Relaxed point defects in SbGaO4 (I41md)

Each is one defect in a periodic cell, named by the atoms that it adds and removes. Nearby atoms may have rearranged, and its site needn't be the most stable one. Unless it was free, the lattice is the bulk crystal's, which may come from another functional.

One O vacancy (Ga16O63Sb16, charge +2), loosely relaxed in r2SCAN:
95
Lattice="6.5091 -6.5091 6.0912 6.5091 6.5091 6.0912 -6.5091 -6.5091 6.0912" pbc="T T T"
O 1.258 0.104 1.57
O 0 -2.069 3.034
O 3.224 -1.25 3.036
Ga 0 -0.25 3.008
Sb -3.248 -3.266 3.072
Sb 3.248 -3.266 3.071
Sb 3.264 3.25 3.08
O -1.958 -3.276 4.537
Ga 0 -3.316 4.524
O 1.958 -3.277 4.537
O 4.541 -3.259 4.537
O 1.226 0.074 4.518
Sb 3.26 0.002 4.59
O 4.528 3.275 4.556
Ga -3.239 -3.268 6.015
Ga 3.239 -3.268 6.014
Ga 3.252 3.243 6.045
Sb 0 -6.471 6.137
Sb 6.509 -6.485 6.14
O -3.253 -5.227 6.07
O 3.254 -5.228 6.07
O -0.001 -4.485 6.094
O 0.001 -1.991 6.065
O 3.244 -1.296 6.056
O 3.263 1.28 6.066
O 6.509 4.528 6.122
Sb 6.509 -3.08 7.465
Ga -3.243 -6.505 7.565
O -1.289 -6.485 7.595
O 1.289 -6.484 7.594
Ga 3.243 -6.505 7.565
O 4.56 -3.315 7.628
O -2.027 -3.237 7.6
Sb 0 -3.221 7.643
O 2.027 -3.239 7.6
O 5.239 -0.07 7.58
O 7.779 -0.068 7.58
O 1.288 0.011 7.582
Ga 3.251 -0.005 7.554
O 4.511 3.24 7.608
Sb 6.509 3.211 7.628
O 5.251 -6.405 7.661
O 0.001 -8.461 9.104
O 3.284 -7.76 9.127
Ga 0 -6.481 9.073
O -3.241 -5.253 9.129
O 3.242 -5.253 9.129
O -0.001 -4.504 9.108
O 6.51 -2.103 9.118
O 0.001 -1.94 9.114
O 3.276 -1.262 9.131
O 9.741 -1.262 9.131
Ga 6.509 0.014 9.08
O 3.266 1.233 9.128
O 9.753 1.233 9.128
O 6.509 1.932 9.098
Sb 3.245 -3.26 9.171
Ga 0 -9.764 10.541
O 1.968 -9.769 10.628
O -1.25 -6.482 10.637
O 1.25 -6.48 10.637
O 5.282 -6.437 10.609
O 4.597 -3.324 10.604
O 8.421 -3.325 10.605
Ga 0 -3.21 10.593
O 1.982 -3.235 10.647
Sb 3.248 -6.507 10.682
O 1.246 0.013 10.675
Sb 3.253 -0.005 10.692
O 5.272 -0.046 10.651
O 7.747 -0.045 10.651
Sb 9.765 -0.005 10.692
Ga 6.509 -3.095 10.755
O 0.001 -8.448 12.048
O 3.263 -7.805 12.147
O -0.001 -4.48 12.146
Ga 3.258 -3.266 12.135
O -0.001 -10.974 12.166
Sb 0.001 -6.452 12.18
Sb 6.509 -6.488 12.211
O 3.248 -5.228 12.157
O 6.508 -4.472 12.179
O 6.509 -1.96 12.242
O 3.247 -1.294 12.167
O 9.771 -1.294 12.167
Ga 3.258 -6.514 13.645
O 1.949 -9.826 13.72
O 5.221 -6.5 13.674
O 1.998 -3.27 13.698
O 4.502 -3.258 13.699
O 8.516 -3.259 13.699
Sb 6.509 -3.254 13.76
Ga 6.509 -6.503 15.175
O 6.508 -4.554 15.202
O 5.264 -6.497 16.766

One O vacancy (Ga16O63Sb16, charge +1, atomic moments summing to 0.7 μB), loosely relaxed in r2SCAN:
95
Lattice="6.5091 -6.5091 6.0912 6.5091 6.5091 6.0912 -6.5091 -6.5091 6.0912" pbc="T T T"
O 1.263 0.081 1.547
O 0.001 -2.066 3.013
O 3.218 -1.247 3.032
Ga 0 -0.231 2.987
Sb -3.248 -3.26 3.072
Sb 3.248 -3.26 3.072
Sb 3.27 3.261 3.064
O -1.958 -3.268 4.539
Ga 0 -3.299 4.521
O 1.958 -3.27 4.539
O 4.535 -3.239 4.536
O 1.226 0.08 4.504
O 4.529 3.27 4.549
Sb 3.259 0.008 4.587
Ga -3.245 -3.253 6.023
Ga 3.245 -3.253 6.022
Ga 3.245 3.247 6.034
Sb 0 -6.465 6.14
Sb 6.509 -6.501 6.117
O -3.259 -5.224 6.068
O 3.259 -5.224 6.067
O -0.001 -4.48 6.092
O 0.001 -1.977 6.059
O 6.51 -2.03 6.097
O 3.219 -1.28 6.051
Sb 6.509 -0.028 6.119
O 3.252 1.289 6.058
O 6.51 4.504 6.114
Ga -3.245 -6.503 7.56
O -1.289 -6.488 7.599
O 1.288 -6.487 7.599
Ga 3.245 -6.503 7.56
O 5.246 -6.429 7.638
O 4.477 -3.256 7.604
Sb 6.509 -3.29 7.619
O -1.994 -3.234 7.597
Sb 0 -3.218 7.644
O 1.994 -3.235 7.597
O 1.284 0.022 7.576
Ga 3.252 0.001 7.552
O 5.222 -0.022 7.588
O 7.796 -0.021 7.588
O 4.508 3.237 7.602
Sb 6.509 3.181 7.62
O 0.001 -8.47 9.119
O 3.289 -7.756 9.123
Ga 0 -6.493 9.084
O -3.228 -5.252 9.126
O 3.229 -5.252 9.127
O -0.001 -4.52 9.11
O 6.51 -1.995 9.137
O 0.001 -1.948 9.12
O 3.263 -1.248 9.133
O 9.754 -1.249 9.133
Ga 6.509 -0.003 9.083
O 3.256 1.244 9.129
O 6.509 1.931 9.112
Sb 3.24 -3.248 9.155
Ga 0 -9.757 10.595
O 1.974 -9.749 10.627
O 5.284 -6.43 10.595
O 4.588 -3.309 10.595
O 8.431 -3.31 10.596
Ga 0 -3.244 10.598
O 1.98 -3.24 10.64
O -1.247 -6.527 10.653
O 1.247 -6.526 10.653
Sb 3.25 -6.502 10.678
Ga 6.51 -3.06 10.714
O 1.252 -0.021 10.658
Sb 3.253 0 10.691
O 5.265 -0.018 10.665
O 7.753 -0.017 10.665
Sb 9.766 0 10.69
O -0.001 -11.032 12.101
O 3.288 -7.79 12.142
O 3.258 -5.22 12.15
O 0 -4.526 12.146
Ga 3.265 -3.263 12.125
Sb 6.509 -6.473 12.198
O 6.509 -4.457 12.165
O 6.509 -1.957 12.243
O 3.252 -1.293 12.164
O 9.766 -1.293 12.164
Ga 3.257 -6.508 13.643
O 2.032 -9.768 13.696
O 5.225 -6.488 13.667
O 2.002 -3.273 13.693
O 4.503 -3.252 13.698
O 8.516 -3.253 13.698
Sb 6.509 -3.257 13.765
Ga 6.509 -6.503 15.17
O 3.254 -5.266 15.22
O 6.508 -4.548 15.213
O 5.257 -6.531 16.749

One Ga vacancy (Ga15O64Sb16, charge -3), loosely relaxed in r2SCAN:
95
Lattice="6.5091 -6.5091 6.0912 6.5091 6.5091 6.0912 -6.5091 -6.5091 6.0912" pbc="T T T"
Sb 0.002 0.001 0.165
O 1.39 -0.002 1.42
O -0.003 -2.024 3.016
Sb 3.252 -3.242 3.072
Sb 3.251 3.241 3.072
O -1.978 -3.253 4.546
O 4.548 -3.271 4.538
Ga 0.001 -3.213 4.474
O 1.98 -3.25 4.545
O 4.548 3.27 4.538
O 1.301 -0.004 4.625
Sb 3.21 -0.001 4.602
O -3.19 -5.205 6.044
O 3.19 -5.204 6.044
Ga 3.258 -3.251 6.033
Sb 0.001 -0.001 6.042
Ga 3.258 3.251 6.033
Sb 0.001 -6.51 6.11
O 0.001 -4.504 6.074
O 0 -2.024 6.089
O 6.51 -2.007 6.097
O 3.304 -1.298 6.078
Sb 6.51 0.001 6.119
O 3.301 1.298 6.078
O 6.511 2.007 6.097
Ga -3.272 -6.509 7.548
Ga 3.275 -6.509 7.548
O 5.121 -6.508 7.509
O -1.283 -6.509 7.586
O 1.284 -6.51 7.586
Sb 0.001 -3.256 7.635
O -1.998 -3.249 7.61
O 1.999 -3.249 7.609
O 4.483 -3.24 7.599
O 1.278 -0.001 7.579
Ga 3.242 0 7.552
O 5.216 0.001 7.583
O 7.804 0 7.583
O 4.483 3.239 7.599
Sb 6.51 -3.279 7.669
Sb 6.51 3.28 7.669
O 0 -8.478 9.112
O -3.193 -7.763 9.133
O 3.198 -7.762 9.133
Ga 0 -6.509 9.085
O -3.195 -5.256 9.133
O 3.197 -5.256 9.133
O 0.001 -4.541 9.112
O 6.51 -4.485 9.105
O 0.001 -1.972 9.108
O 6.509 -1.92 9.108
O 3.253 -1.252 9.127
Ga 0.001 0 9.085
Ga 6.51 0 9.077
O 3.252 1.252 9.127
O 6.512 1.921 9.108
Sb 3.26 -9.751 9.162
Sb 3.26 -3.267 9.163
Ga 0.001 -9.773 10.614
O 1.963 -9.778 10.628
O 4.531 -3.259 10.637
Ga 6.51 -3.296 10.565
O 8.489 -3.259 10.637
Ga 0.001 -3.245 10.615
O 1.963 -3.24 10.629
O -1.254 -6.508 10.655
O 1.256 -6.509 10.655
Sb 3.301 -6.509 10.693
O 5.21 -6.509 10.716
O 1.241 0 10.663
Sb 3.23 0 10.691
O 5.252 0.001 10.651
O 7.767 0 10.651
Sb 9.789 0 10.692
Ga 3.253 -9.761 12.124
Ga 3.253 -3.258 12.124
O 3.321 -1.304 12.135
O 9.699 -1.304 12.136
O 0.002 -10.993 12.17
O 3.208 -7.807 12.169
O 3.208 -5.211 12.17
O 6.511 -4.487 12.18
O 0.001 -2.025 12.17
O 6.51 -2.006 12.164
Ga 3.269 -6.51 13.643
O 2.028 -9.748 13.69
O 5.232 -6.509 13.67
O 2.028 -3.268 13.691
O 4.512 -3.26 13.7
Sb 6.511 -3.254 13.726
O 8.509 -3.259 13.701
O 3.258 -7.761 15.219
O 3.258 -5.257 15.219
O 6.51 -4.537 15.199
O 5.27 -6.509 16.754

One Ga vacancy (Ga15O64Sb16, charge -2, atomic moments summing to 0.8 μB), loosely relaxed in r2SCAN:
95
Lattice="6.5091 -6.5091 6.0912 6.5091 6.5091 6.0912 -6.5091 -6.5091 6.0912" pbc="T T T"
Sb 0.001 0.001 0.126
O 1.37 0 1.447
O 0 -1.996 2.999
Sb 3.26 -3.245 3.072
Sb 3.258 3.244 3.072
O 4.548 -3.273 4.542
O -1.973 -3.247 4.538
Ga 0.001 -3.218 4.486
O 1.975 -3.246 4.538
O 4.548 3.273 4.542
O 1.3 -0.002 4.617
Sb 3.215 0 4.604
Ga 3.257 -3.247 6.034
Sb 0.001 0 6.043
Ga 3.257 3.248 6.033
Sb 0.001 -6.51 6.108
O -3.212 -5.209 6.055
O 3.213 -5.209 6.054
O 0.001 -4.506 6.074
O 0.001 -2.023 6.083
O 3.304 -1.298 6.079
Sb 6.51 0 6.118
O 3.304 1.298 6.079
O 5.14 -6.507 7.537
Ga -3.25 -6.51 7.557
O -1.28 -6.509 7.585
O 1.281 -6.51 7.585
Ga 3.251 -6.51 7.558
Sb 0.001 -3.255 7.631
O -2 -3.25 7.606
O 2.002 -3.25 7.606
O 4.491 -3.248 7.606
O 1.279 -0.001 7.576
Ga 3.242 0 7.553
O 5.22 0.001 7.586
O 7.8 0 7.586
O 4.491 3.249 7.606
Sb 6.51 -3.254 7.657
Sb 6.51 3.254 7.654
O 0.001 -8.48 9.109
O -3.201 -7.763 9.131
O 3.204 -7.762 9.132
Ga 0 -6.509 9.086
O -3.201 -5.257 9.131
O 3.203 -5.257 9.131
O 0.001 -4.539 9.108
O 6.51 -4.512 9.091
O 0.001 -1.97 9.107
O 6.51 -1.933 9.114
O 3.252 -1.252 9.129
Ga 0.001 0 9.074
Ga 6.51 0.001 9.078
O 3.252 1.252 9.129
O 6.511 1.935 9.113
Sb 3.251 -9.754 9.164
Sb 3.252 -3.265 9.164
Ga 0.001 -9.773 10.607
O 1.963 -9.782 10.634
O 4.535 -3.264 10.63
Ga 6.51 -3.293 10.576
O 8.485 -3.264 10.629
Ga 0.001 -3.245 10.607
O 1.962 -3.237 10.633
O -1.253 -6.509 10.655
O 1.255 -6.509 10.654
Sb 3.296 -6.509 10.696
O 5.211 -6.51 10.708
O 1.242 0 10.665
Sb 3.236 -0.001 10.69
O 5.252 0.002 10.651
O 7.768 0.001 10.651
Sb 9.783 -0.001 10.69
Ga 3.254 -9.757 12.125
Ga 3.254 -3.261 12.124
O 3.3 -1.3 12.145
O 9.72 -1.3 12.145
O 0.001 -11.003 12.18
O 0.001 -8.518 12.179
O 3.208 -7.808 12.17
O 3.206 -5.21 12.171
O 0.001 -4.501 12.179
O 6.51 -4.487 12.174
O 0.001 -2.015 12.179
O 6.51 -2.004 12.165
Ga 3.269 -6.51 13.644
O 2.02 -9.757 13.696
O 5.231 -6.509 13.667
O 2.02 -3.26 13.697
O 4.509 -3.26 13.697
Sb 6.511 -3.255 13.722
O 8.512 -3.259 13.697
O 3.259 -7.761 15.221
O 3.259 -5.257 15.221
O 6.51 -4.539 15.198
O 5.269 -6.509 16.756

One Sb vacancy (Ga16O64Sb15, charge -5), loosely relaxed in r2SCAN:
95
Lattice="6.5091 -6.5091 6.0912 6.5091 6.5091 6.0912 -6.5091 -6.5091 6.0912" pbc="T T T"
O 1.442 -0.003 1.626
Ga 0.001 0.001 2.682
O 0.001 -1.975 3.037
Sb -3.247 -3.259 3.075
Sb 3.248 -3.259 3.075
O 4.526 -3.294 4.544
O -1.958 -3.225 4.549
Ga 0.001 -3.245 4.483
O 1.959 -3.227 4.548
O 4.526 3.296 4.543
O 1.26 0.002 4.584
Sb 3.237 0.001 4.599
Ga -3.262 -3.282 6.039
Ga 3.264 -3.281 6.039
Sb 0.001 -6.508 6.1
O -3.145 -5.213 6.054
O 3.148 -5.212 6.054
O 0 -4.502 6.076
O 0.002 -2.016 6.093
O 3.273 -1.295 6.074
Sb 0 0.002 6.116
Sb 6.51 0.002 6.123
O 3.275 1.298 6.074
Ga -3.304 -6.508 7.555
O -1.278 -6.508 7.591
O 1.279 -6.507 7.59
Ga 3.306 -6.508 7.555
O 4.479 -3.27 7.61
Sb 6.51 -3.334 7.588
O -1.993 -3.245 7.609
O 1.995 -3.247 7.609
O 1.289 0.002 7.585
Ga 3.252 0.001 7.567
O 5.218 0 7.595
O 7.801 0.001 7.595
O 4.479 3.274 7.61
Sb 6.51 3.338 7.589
O 5.069 -6.514 7.716
Sb 0.001 -3.265 7.651
O 0.001 -8.483 9.138
Ga 0.001 -6.508 9.091
O 0 -4.532 9.138
O 6.509 -4.533 9.125
O 0.002 -1.98 9.094
O 6.511 -1.992 9.068
O 3.339 -1.268 9.1
O 9.678 -1.268 9.1
Ga 6.51 0.002 9.079
O 3.343 1.27 9.099
O 9.679 1.27 9.1
O 6.509 1.995 9.067
O -3.143 -7.787 9.18
O 3.144 -7.786 9.18
O -3.144 -5.23 9.179
O 3.148 -5.23 9.179
Sb 3.263 -3.248 9.165
Sb 9.757 -3.248 9.166
Ga 0 0.002 9.223
O 1.321 0.006 10.528
O 1.985 -9.804 10.634
O 4.552 -3.28 10.639
Ga 6.51 -3.263 10.573
O 8.468 -3.282 10.639
O 1.985 -3.215 10.634
O 5.255 0.001 10.639
O 7.765 0.002 10.639
Ga 0.001 -9.874 10.664
O -1.257 -6.508 10.658
O 1.258 -6.506 10.658
Sb 3.273 -6.508 10.69
O 5.251 -6.509 10.675
Ga 0.001 -3.143 10.665
Sb 3.17 0.002 10.684
Sb 9.85 0.001 10.684
Ga 3.247 -3.226 12.13
Ga 9.773 -3.226 12.13
O 3.363 -1.294 12.144
O 9.655 -1.294 12.144
O 0 -10.967 12.171
O 0.001 -8.463 12.173
O 3.235 -7.805 12.165
O 3.237 -5.212 12.165
O 0 -4.552 12.175
O 6.509 -4.491 12.183
O 0.002 -2.049 12.171
O 6.51 -2.005 12.166
O 2.032 -9.781 13.701
Ga 3.258 -6.509 13.658
O 5.221 -6.509 13.676
O 4.515 -3.26 13.7
O 8.504 -3.261 13.7
O 2.032 -3.236 13.701
Sb 6.51 -3.239 13.742
O 6.509 -4.525 15.183
O 5.19 -6.507 16.619

One Sb vacancy (Ga16O64Sb15, charge -4, atomic moments summing to 0.8 μB), loosely relaxed in r2SCAN:
95
Lattice="6.5091 -6.5091 6.0912 6.5091 6.5091 6.0912 -6.5091 -6.5091 6.0912" pbc="T T T"
O 1.405 -0.018 1.609
O 0.002 -1.959 3.02
Sb -3.247 -3.263 3.071
Sb 3.25 -3.264 3.072
O 4.525 -3.28 4.542
O -1.957 -3.227 4.546
Ga 0.001 -3.241 4.486
O 1.958 -3.229 4.546
O 4.524 3.286 4.541
O 1.254 0.003 4.576
Sb 3.243 0.003 4.599
Ga -3.26 -3.276 6.039
Ga 3.261 -3.276 6.039
Sb 0.001 -6.507 6.096
O -3.173 -5.216 6.068
O 3.177 -5.216 6.069
O 0 -4.502 6.075
O 6.51 -4.466 6.099
O 0.002 -2.013 6.091
O 3.267 -1.293 6.069
Sb 0.001 0.002 6.128
Sb 6.51 0.001 6.116
O 3.269 1.296 6.07
Ga -3.262 -6.506 7.555
O -1.274 -6.508 7.59
O 1.275 -6.507 7.59
Ga 3.262 -6.506 7.556
O 1.997 -3.251 7.607
O 4.483 -3.27 7.61
Sb 6.51 -3.307 7.586
O -1.995 -3.249 7.607
O 1.292 0.002 7.585
Ga 3.254 0.001 7.568
O 5.221 -0.001 7.592
O 7.799 0.001 7.592
O 4.483 3.275 7.61
Sb 6.51 3.314 7.582
O 5.101 -6.529 7.707
Sb 0.001 -3.269 7.652
Ga 6.509 -6.506 8.899
O 0.001 -8.482 9.138
Ga 0.001 -6.508 9.091
O 0 -4.533 9.137
O 6.509 -4.546 9.11
O 0.002 -1.979 9.092
O 6.511 -1.994 9.074
O 3.339 -1.266 9.101
O 9.68 -1.266 9.102
Ga 6.51 0.003 9.079
O 3.341 1.268 9.101
O 9.681 1.268 9.101
O 6.51 1.999 9.071
O -3.192 -7.776 9.158
O 3.19 -7.776 9.159
O -3.186 -5.239 9.159
O 3.188 -5.239 9.159
Sb 3.262 -3.244 9.163
Sb 9.759 -3.243 9.163
Ga 0.001 0.001 9.225
O 1.318 0.005 10.533
O 1.986 -9.791 10.633
O -1.261 -6.509 10.649
O 1.262 -6.508 10.65
O 4.553 -3.279 10.637
Ga 6.51 -3.267 10.578
O 8.467 -3.28 10.637
O 1.987 -3.226 10.632
O 5.251 0.002 10.641
O 7.769 0.004 10.641
Ga 0.001 -9.887 10.664
Sb 3.268 -6.506 10.689
O 5.257 -6.508 10.668
Ga 0.001 -3.133 10.662
Sb 3.166 0.001 10.683
Sb 9.854 0.001 10.684
Ga 3.249 -3.229 12.13
Ga 9.771 -3.229 12.13
O 0.001 -8.463 12.165
O 3.242 -7.802 12.16
O 3.243 -5.213 12.161
O 0 -4.555 12.165
O 6.509 -4.493 12.183
O 0.002 -2.046 12.183
O 6.51 -2.004 12.166
O 3.339 -1.29 12.158
O 9.679 -1.29 12.159
O 2.028 -9.781 13.701
Ga 3.257 -6.508 13.659
O 5.218 -6.509 13.677
O 4.514 -3.255 13.699
O 8.506 -3.257 13.699
O 2.028 -3.237 13.701
Sb 6.51 -3.237 13.744
O 6.509 -4.527 15.183
O 5.194 -6.506 16.625

One interstitial O atom (Ga16O65Sb16, charge -2), loosely relaxed in r2SCAN:
97
Lattice="6.5091 -6.5091 6.0912 6.5091 6.5091 6.0912 -6.5091 -6.5091 6.0912" pbc="T T T"
O 1.253 0.281 1.472
O 1.734 -1.949 2.22
Sb 3.1 -3.168 2.982
Ga 0.021 -0.054 2.973
O -0.453 -1.954 3.102
O 3.231 1.278 3.055
O 4.477 -3.275 4.472
Ga -0.054 -3.229 4.522
O 4.537 3.273 4.539
O -2.013 -3.354 4.596
O 1.916 -3.234 4.577
O 1.276 -0.033 4.551
Sb 3.302 0.03 4.621
O 6.447 -4.45 6.044
Ga 3.255 -3.245 5.982
Sb 0 -6.49 6.124
Sb 6.503 -6.461 6.108
O -3.262 -5.255 6.098
O 3.243 -5.211 6.069
O -0.004 -4.488 6.098
O -0.034 -1.991 6.103
O 6.482 -1.967 6.077
O 3.287 -1.274 6.082
Sb 6.533 0.067 6.141
O 3.236 1.302 6.084
O 6.442 2.059 6.105
Ga 3.29 3.269 6.057
Ga 3.258 -6.5 7.547
Ga -3.313 -6.61 7.607
O -1.286 -6.481 7.571
O 1.289 -6.498 7.592
O 5.214 -6.473 7.565
O -2.021 -3.255 7.616
O 1.996 -3.243 7.599
O 4.486 -3.243 7.594
Sb 6.492 -3.238 7.636
O 7.814 -0.062 7.598
O 1.29 -0.002 7.582
Ga 3.266 0 7.567
O 5.233 0.016 7.607
O 4.525 3.221 7.593
Sb -0.014 -3.24 7.654
Sb 6.717 3.357 7.701
O 0.013 -8.447 9.109
O 3.243 -7.769 9.107
Ga -0.016 -6.494 9.088
O 3.266 -5.271 9.118
O -0.001 -4.532 9.112
O 6.477 -4.521 9.117
O 0.002 -1.957 9.125
O 6.5 -1.949 9.112
O 3.24 -1.253 9.139
Ga 6.513 0.036 9.085
O 3.244 1.228 9.134
O 6.531 1.997 9.135
Sb 3.299 3.238 9.146
O -2.831 -7.665 9.232
Sb 3.247 -3.264 9.155
Sb 9.748 -3.238 9.17
O 1.952 -9.761 10.599
Ga -0.062 -9.725 10.583
O 5.294 -6.489 10.64
Ga -0.012 -3.255 10.626
O 1.961 -3.292 10.62
O 4.537 -3.224 10.619
Ga 6.506 -3.245 10.596
O 8.473 -3.234 10.649
O 1.245 0.036 10.642
Sb 3.287 -6.562 10.664
O 1.28 -6.483 10.666
O -1.197 -6.399 10.697
Sb 3.25 -0.004 10.71
O 5.256 0.005 10.658
O 7.754 0.005 10.658
Sb 9.768 0.021 10.682
Ga 3.203 -9.791 12.121
O 3.45 -5.288 12.073
Ga 3.251 -3.33 12.112
O 9.766 -1.271 12.149
O 3.265 -7.821 12.157
Sb 6.512 -6.494 12.202
O 6.512 -4.491 12.172
O 0.035 -1.959 12.167
O 6.511 -1.99 12.17
O 3.209 -1.323 12.154
O 2.07 -3.992 13.509
Ga 3.256 -6.435 13.644
O 1.985 -9.748 13.695
O 5.233 -6.51 13.685
O 4.494 -3.209 13.679
Sb 6.495 -3.232 13.733
O 8.507 -3.246 13.698
O 3.254 -7.751 15.22
Ga 6.51 -6.493 15.164
O 6.501 -4.527 15.188
O 3.292 -5.26 15.254
O 5.267 -6.506 16.738

One interstitial O atom (Ga16O65Sb16, charge -1, atomic moments summing to 0.9 μB), loosely relaxed in r2SCAN:
97
Lattice="6.5091 -6.5091 6.0912 6.5091 6.5091 6.0912 -6.5091 -6.5091 6.0912" pbc="T T T"
O 1.271 0.152 1.516
O 1.775 -2.152 2.034
Sb 3.171 -3.211 3.026
Sb -3.238 -3.262 3.068
O -0.354 -1.934 3.085
O 3.247 1.284 3.054
O 4.502 -3.269 4.508
Ga -0.042 -3.217 4.521
O 4.533 3.283 4.542
O -2.005 -3.325 4.58
O 1.934 -3.213 4.557
O 1.266 -0.022 4.555
Sb 3.287 0.037 4.619
Ga 3.251 -3.236 6.006
Sb 0.007 -6.485 6.123
Sb 6.515 -6.476 6.122
O -3.27 -5.24 6.089
O 3.236 -5.205 6.068
O 0.002 -4.483 6.092
O -0.021 -1.988 6.099
O 6.492 -1.977 6.082
O 3.277 -1.269 6.079
Sb 6.521 0.046 6.134
O 3.239 1.306 6.086
O 6.408 2.04 6.089
Ga -3.261 -6.544 7.591
O -1.28 -6.475 7.578
O 1.291 -6.497 7.594
Ga 3.254 -6.495 7.55
O 5.213 -6.462 7.57
O -2.016 -3.246 7.614
O 1.998 -3.241 7.602
O 4.494 -3.241 7.6
Sb 6.498 -3.234 7.641
O 1.292 0.007 7.59
Ga 3.263 0.003 7.569
O 5.23 0.013 7.606
O 7.812 -0.017 7.589
O 4.505 3.231 7.601
Sb -0.012 -3.239 7.651
Sb 6.579 3.314 7.674
O 0.002 -8.45 9.114
O 3.252 -7.763 9.117
Ga -0.008 -6.493 9.088
Ga 6.484 -6.508 9.084
O 3.266 -5.265 9.123
O -0.003 -4.529 9.113
O 6.488 -4.518 9.116
O 0.004 -1.956 9.123
O 6.511 -1.947 9.113
O 3.246 -1.25 9.138
Ga 6.518 0.029 9.083
O 3.246 1.24 9.135
O 6.529 1.999 9.132
O -2.97 -7.68 9.212
Sb 3.246 -3.259 9.155
Sb 9.753 -3.235 9.17
O 1.95 -9.758 10.615
Ga -0.04 -9.738 10.593
Ga -0.01 -3.251 10.616
O 1.964 -3.278 10.624
O 4.545 -3.23 10.614
Ga 6.511 -3.239 10.601
O 8.471 -3.234 10.645
O 1.269 -6.482 10.664
Sb 3.274 -6.546 10.674
O 5.279 -6.48 10.657
O -1.215 -6.438 10.683
O 1.251 0.022 10.654
Sb 3.259 0 10.701
O 5.264 0.015 10.657
O 7.76 0.011 10.656
Sb 9.774 0.021 10.688
Ga 3.218 -9.783 12.128
O 3.405 -5.277 12.101
Ga 3.276 -3.293 12.096
Ga 9.777 -3.239 12.138
O -0.02 -10.977 12.16
O 3.257 -7.82 12.155
Sb 6.515 -6.492 12.211
O 6.509 -4.486 12.18
O 0.001 -1.974 12.17
O 6.504 -1.987 12.175
O 3.243 -1.302 12.156
O 9.764 -1.27 12.155
O 2.046 -3.968 13.467
Ga 3.272 -6.489 13.641
O 1.992 -9.749 13.701
O 5.235 -6.512 13.688
O 4.485 -3.212 13.688
Sb 6.496 -3.23 13.739
O 8.506 -3.239 13.702
O 3.253 -7.744 15.221
Ga 6.511 -6.495 15.173
O 3.286 -5.256 15.244
O 6.5 -4.527 15.194
O 5.269 -6.495 16.749

One interstitial Ga atom (Ga17O64Sb16, charge +3), loosely relaxed in r2SCAN:
97
Lattice="6.5091 -6.5091 6.0912 6.5091 6.5091 6.0912 -6.5091 -6.5091 6.0912" pbc="T T T"
O 1.346 0.047 1.428
O 0.211 -2.004 3
O 3.203 -1.245 3.047
Ga 0.375 0.265 2.981
O 3.209 1.247 3.041
Sb 3.27 -3.254 3.084
O -1.976 -3.052 4.359
O 4.546 -3.24 4.544
O 4.535 3.279 4.536
Ga 0.11 -3.387 4.557
O 2 -3.308 4.562
O 1.267 0.021 4.606
Sb 3.292 0.008 4.61
O -3.156 -5.2 6.019
Ga 3.277 -3.25 6.048
O -0.022 -2.042 6.047
O 3.32 -5.213 6.064
O 6.42 -4.55 6.129
O -0.074 -4.531 6.089
O 3.249 -1.296 6.055
Sb -0.028 -0.035 6.131
Sb 6.465 -0.041 6.129
O 3.319 1.303 6.086
O 6.44 1.965 6.051
O 6.51 4.466 6.123
Sb 6.492 6.469 6.119
Ga -3.198 -6.492 7.55
Ga 3.126 -6.411 7.522
Ga 3.236 -0.052 7.539
O -1.291 -6.556 7.6
O 1.242 -6.485 7.578
Sb -0.015 -3.267 7.649
O 1.993 -3.29 7.595
O -2.023 -3.232 7.601
O 4.494 -3.242 7.623
Sb 6.496 -3.223 7.63
O 1.277 -0.015 7.569
O 5.205 -0.032 7.604
O 7.782 0.034 7.569
Sb 6.604 3.123 7.596
O 5.25 -6.637 7.749
O 4.534 3.444 7.763
O 0.07 -8.516 9.103
Ga 4.964 -8.029 9.123
O 3.114 -7.771 9.146
Ga -0.021 -6.532 9.072
O 3.239 -5.27 9.132
O -0.034 -4.557 9.105
O 6.49 -4.472 9.127
O 0.019 -1.977 9.109
O 6.536 -1.958 9.107
O 3.208 -1.262 9.13
O 9.727 -1.246 9.132
Ga 0.01 -0.029 9.08
Ga 6.513 -0.037 9.081
O 3.261 1.18 9.123
O 6.491 1.935 9.125
Sb 3.231 -3.245 9.166
Sb 9.743 -3.245 9.164
O 5.22 -6.64 10.545
Ga -0.05 -9.806 10.603
O -1.248 -6.553 10.636
Ga -0.013 -3.264 10.58
O 1.955 -3.3 10.65
O 8.466 -3.258 10.643
O 4.532 -3.242 10.62
Ga 6.5 -3.208 10.616
O 5.252 -0.047 10.639
O 1.92 -9.841 10.709
O 1.196 -6.488 10.66
Sb 3.136 -6.417 10.747
Sb 3.249 -0.051 10.705
O 1.246 -0.008 10.674
O 7.753 0.016 10.671
Sb 9.758 -0.005 10.688
Ga 3.26 -9.74 12.143
O 3.229 -7.778 12.137
O 6.438 -4.541 12.148
Ga 3.279 -3.235 12.115
Ga 9.772 -3.231 12.099
O -0.002 -8.538 12.153
O 3.305 -5.192 12.198
O 6.508 -2.027 12.184
O 3.247 -1.296 12.184
O 9.774 -1.265 12.198
Sb 6.474 -0.03 12.201
O 8.491 -3.316 13.634
O 1.99 -9.784 13.688
O 5.206 -6.551 13.683
Ga 3.244 -6.513 13.672
O 2.04 -3.312 13.69
Sb 6.465 -3.289 13.72
O 4.496 -3.239 13.708
O 3.271 -5.263 15.231
O 6.547 -4.571 15.197
Sb 9.537 -3.428 15.255
O 5.259 -6.554 16.757
